Relaxed structures: Al0.4375Ga0.5625As0.625Sb0.375/In0.125Ga0.875As0.625Sb0.375 on InP(001)

Each layer is strained to the substrate's lattice, and an alloy is one quasirandom cell.

Bulk Al0.4375Ga0.5625As0.625Sb0.375, strained in its (001) plane (7 Al, 10 As, 9 Ga and 6 Sb atoms), relaxed in r2SCAN+rVV10:
32
Lattice="8.3226 0 0 0 8.3226 0 0 0 11.5777" pbc="T T T"
Al 0.004 4.157 0.539
Ga 4.159 4.156 0.528
Al 4.058 0.002 0.614
Al 0.113 0 0.653
Sb 6.217 0.003 2.12
Sb 2.109 4.16 2.121
Sb 6.213 4.162 2.121
As 2.116 8.322 2.108
Ga 2.171 1.975 3.589
Al 2.187 6.362 3.596
Ga 6.137 2.08 3.697
Al 6.122 6.248 3.719
Sb 0.026 2.043 5.11
As 4.119 2.05 5.114
Sb 0.032 6.278 5.117
As 4.114 6.275 5.137
Ga 4.057 4.153 6.476
Ga 4.15 0.009 6.57
Ga 0.123 4.157 6.611
Al 0.002 0 6.747
As 2.117 0.001 8.022
As 6.203 0.002 8.019
As 2.12 4.161 8.016
Sb 6.224 4.156 7.998
Ga 2.104 2.079 9.381
Al 2.103 6.246 9.383
Ga 6.223 1.981 9.475
Ga 6.221 6.338 9.471
As 0.033 2.044 10.795
As 4.131 2.053 10.803
As 0.033 6.275 10.792
As 4.13 6.268 10.801

A superlattice of the two layers (12 Al, 30 As, 34 Ga, 2 In and 18 Sb atoms), relaxed in r2SCAN:
96
Lattice="8.3226 0 0 0 8.3226 0 0 0 34.9839" pbc="T T T"
Ga 4.153 4.064 0.537
Al 0.014 4.154 0.531
Al 0.097 0.009 0.604
Al 4.066 0.109 0.608
As 2.102 0.02 2.078
Sb 6.223 0.018 2.113
Sb 2.107 4.149 2.129
Sb 6.218 4.147 2.116
Ga 2.146 1.972 3.599
Al 2.19 6.373 3.571
Ga 6.147 2.082 3.711
Al 6.112 6.247 3.699
Sb 0.021 2.044 5.139
As 4.113 2.048 5.11
Sb 0.03 6.283 5.098
As 4.11 6.28 5.125
Ga 4.055 4.156 6.474
Ga 4.149 0.008 6.57
Ga 0.126 4.171 6.616
Al 0.002 8.313 6.753
As 6.202 -0.001 8.024
As 2.122 4.166 8.025
Sb 6.223 4.162 8.005
As 2.116 8.321 8.027
Ga 2.104 2.076 9.391
Al 2.102 6.25 9.397
Ga 6.222 1.98 9.481
Ga 6.217 6.342 9.482
As 0.033 2.04 10.811
As 4.131 2.048 10.817
As 0.033 6.282 10.809
As 4.127 6.276 10.814
Al 0.003 4.158 12.122
Ga 4.161 4.161 12.111
Al 4.054 -0.001 12.22
Al 0.12 0.001 12.261
Sb 2.11 4.168 13.696
Sb 6.214 4.166 13.705
As 2.119 8.321 13.738
Sb 6.218 8.32 13.722
Ga 2.184 2.009 15.191
Al 2.188 6.335 15.214
Ga 6.126 2.085 15.283
Al 6.122 6.239 15.321
Sb 0.019 2.076 16.685
As 4.128 2.074 16.724
Sb 0.025 6.235 16.736
As 4.122 6.244 16.748
Ga 4.149 0.005 18.125
Ga 0.007 0.018 18.25
Ga 4.124 4.151 18.152
Ga 0.034 4.13 18.277
As 6.216 0.011 19.514
As 2.098 0.011 19.567
As 2.098 4.141 19.648
As 6.22 4.139 19.553
Ga 6.216 2.044 20.93
Ga 6.277 6.264 20.866
Ga 2.097 2.033 21.012
Ga 2.025 6.277 20.956
As 8.28 1.99 22.312
As 8.273 6.335 22.305
As 4.199 1.984 22.366
Sb 4.191 6.312 22.434
Ga 8.229 0.006 23.792
In 8.244 4.164 23.797
Ga 4.268 0.115 23.948
In 4.261 4.026 23.974
Sb 2.044 0.045 25.369
As 6.293 0.04 25.365
Sb 2.035 4.125 25.562
As 6.31 4.13 25.553
Ga 6.255 6.285 26.787
Ga 6.348 2.044 26.896
Ga 2.082 6.297 26.959
Ga 1.954 2.03 27.078
Sb 8.282 6.266 28.446
Sb 4.195 2.053 28.451
As 8.267 2.051 28.461
Sb 4.211 6.267 28.451
Ga 8.292 0.099 29.941
Ga 8.286 4.057 29.898
Ga 4.193 4.155 30.01
Ga 4.188 0.003 30.054
As 2.039 0.028 31.325
As 2.037 4.129 31.29
As 6.284 0.028 31.386
As 6.285 4.129 31.38
Ga 1.965 6.231 32.631
Ga 2.065 2.087 32.727
Ga 6.364 6.25 32.702
Ga 6.263 2.067 32.796
As 4.138 2.069 34.108
Sb 4.14 6.25 34.092
As 0.029 2.068 34.175
As 0.032 6.254 34.172
